Relaxed structures: Ni(001) on SrO(001) (rock salt structure)

The metal film is strained to fit the substrate, and the learned potential PET-MAD placed it. DFT then relaxed the substrate's upper half and the film's two nearest planes, with the rest of the film rigid.

The substrate's slab alone (16 O and 16 Sr atoms), relaxed in r2SCAN+rVV10:
32
Lattice="7.2695 0 0 0 7.2695 0 0 0 26.3936" pbc="T T F"
Sr 0 -0.001 5.5
Sr 3.635 -0.001 5.5
Sr 0 3.634 5.5
Sr 3.635 3.634 5.5
O 1.817 1.817 5.555
O 5.452 1.817 5.555
O 1.817 5.451 5.555
O 5.452 5.451 5.555
O 0 0 8.036
O 3.635 0 8.036
Sr 1.817 1.817 8.036
Sr 5.452 1.817 8.036
O 0 3.635 8.036
O 3.635 3.635 8.036
Sr 1.817 5.452 8.036
Sr 5.452 5.452 8.036
Sr 0 0 10.616
Sr 3.635 0 10.616
O 1.817 1.817 10.644
O 5.452 1.817 10.644
Sr 0 3.635 10.616
Sr 3.635 3.635 10.616
O 1.817 5.452 10.644
O 5.452 5.452 10.644
O 0 0 13.1
O 3.635 0 13.1
O 0 3.634 13.1
O 3.635 3.634 13.1
Sr 1.817 1.817 13.16
Sr 5.452 1.817 13.16
Sr 1.817 5.452 13.16
Sr 5.452 5.452 13.16

The strained film alone (36 Ni atoms), relaxed in r2SCAN+rVV10:
36
Lattice="7.2695 0 0 0 7.2695 0 0 0 26.3936" pbc="T T F"
Ni 0.968 1.862 15.394
Ni 3.391 1.862 15.394
Ni 5.814 1.862 15.394
Ni 0.968 4.285 15.394
Ni 3.391 4.285 15.394
Ni 5.814 4.285 15.394
Ni 0.968 6.708 15.394
Ni 3.391 6.708 15.394
Ni 5.814 6.708 15.394
Ni 2.179 0.65 17.093
Ni 4.602 0.65 17.093
Ni 7.026 0.65 17.093
Ni 2.179 3.073 17.093
Ni 4.602 3.073 17.093
Ni 7.026 3.073 17.093
Ni 2.179 5.497 17.093
Ni 4.602 5.497 17.093
Ni 7.026 5.497 17.093
Ni 0.967 1.861 18.878
Ni 3.39 1.861 18.878
Ni 5.813 1.861 18.878
Ni 0.967 4.284 18.878
Ni 3.39 4.284 18.878
Ni 5.813 4.284 18.878
Ni 0.967 6.707 18.878
Ni 3.39 6.707 18.878
Ni 5.813 6.707 18.878
Ni 2.179 0.65 20.611
Ni 4.602 0.65 20.611
Ni 7.025 0.65 20.611
Ni 2.179 3.073 20.611
Ni 4.602 3.073 20.611
Ni 7.025 3.073 20.611
Ni 2.179 5.496 20.611
Ni 4.602 5.496 20.611
Ni 7.025 5.496 20.611
